Relaxed crystal structures

Nb4Al (Fmmm), relaxed in r2SCAN:
{"group": "Fmmm", "cell": {"a": 3.406, "b": 4.445, "c": 23.185}, "sites": [["Nb", "8i", 0, 0, 0.1991], ["Nb", "8i", 0, 0, 0.4045], ["Al", "4a", 0, 0, 0]]}

NbAg (P4/nmm), relaxed in r2SCAN:
{"group": "P4/nmm", "origin": 2, "cell": {"a": 3.426, "c": 6.112}, "sites": [["Nb", "2c", 0.25, 0.25, 0.1102], ["Ag", "2c", 0.25, 0.25, 0.6164]]}

NbAg (Cmme), relaxed in r2SCAN:
{"group": "Cmme", "cell": {"a": 3.477, "b": 4.378, "c": 9.247}, "sites": [["Nb", "4g", 0, 0.25, 0.1225], ["Ag", "4g", 0, 0.25, 0.6237]]}

NbAg2 (Cmme), relaxed in r2SCAN:
{"group": "Cmme", "cell": {"a": 3.546, "b": 4.383, "c": 13.53}, "sites": [["Nb", "4g", 0, 0.25, 0.0833], ["Ag", "4g", 0, 0.25, 0.7459], ["Ag", "4g", 0, 0.25, 0.4182]]}

NbCuAg (Cmme), relaxed in r2SCAN:
{"group": "Cmme", "cell": {"a": 3.649, "b": 4.171, "c": 12.413}, "sites": [["Nb", "4g", 0, 0.25, 0.0937], ["Cu", "4g", 0, 0.25, 0.7455], ["Ag", "4g", 0, 0.25, 0.41]]}

NbNiAg (P4/nmm), relaxed in r2SCAN:
{"group": "P4/nmm", "origin": 2, "cell": {"a": 2.82, "c": 11.502}, "sites": [["Nb", "2c", 0.25, 0.25, 0.1003], ["Ni", "2c", 0.25, 0.25, 0.7503], ["Ag", "2c", 0.25, 0.25, 0.4082]]}

NbCuAg (P4/nmm), relaxed in r2SCAN:
{"group": "P4/nmm", "origin": 2, "cell": {"a": 2.78, "c": 12.189}, "sites": [["Nb", "2c", 0.25, 0.25, 0.0961], ["Cu", "2c", 0.25, 0.25, 0.7437], ["Ag", "2c", 0.25, 0.25, 0.4101]]}

NbAgHg (Cmme), relaxed in r2SCAN:
{"group": "Cmme", "cell": {"a": 3.561, "b": 4.495, "c": 14.502}, "sites": [["Nb", "4g", 0, 0.25, 0.0767], ["Ag", "4g", 0, 0.25, 0.765], ["Hg", "4g", 0, 0.25, 0.4029]]}

NbAgZn (Cmme), relaxed in r2SCAN:
{"group": "Cmme", "cell": {"a": 3.671, "b": 4.264, "c": 12.654}, "sites": [["Nb", "4g", 0, 0.25, 0.0926], ["Zn", "4g", 0, 0.25, 0.743], ["Ag", "4g", 0, 0.25, 0.4129]]}

Nb3Cu2Ag2 (Fmmm), relaxed in r2SCAN:
{"group": "Fmmm", "cell": {"a": 3.469, "b": 4.298, "c": 30.245}, "sites": [["Nb", "4a", 0, 0, 0], ["Nb", "8i", 0, 0, 0.4213], ["Cu", "8i", 0, 0, 0.1464], ["Ag", "8i", 0, 0, 0.2878]]}

NbCuAg (P4/nmm), relaxed in r2SCAN:
{"group": "P4/nmm", "origin": 2, "cell": {"a": 2.8, "c": 23.907}, "sites": [["Nb", "2c", 0.25, 0.25, 0.1726], ["Nb", "2c", 0.25, 0.25, 0.7306], ["Cu", "2c", 0.25, 0.25, 0.0305], ["Cu", "2c", 0.25, 0.25, 0.9079], ["Ag", "2c", 0.25, 0.25, 0.3641], ["Ag", "2c", 0.25, 0.25, 0.5452]]}

NbCuAg (P-6m2), relaxed in r2SCAN:
{"group": "P-6m2", "cell": {"a": 4.481, "c": 2.649}, "sites": [["Nb", "1a", 0, 0, 0], ["Cu", "1d", "1/3", "2/3", 0.5], ["Ag", "1f", "2/3", "1/3", 0.5]]}
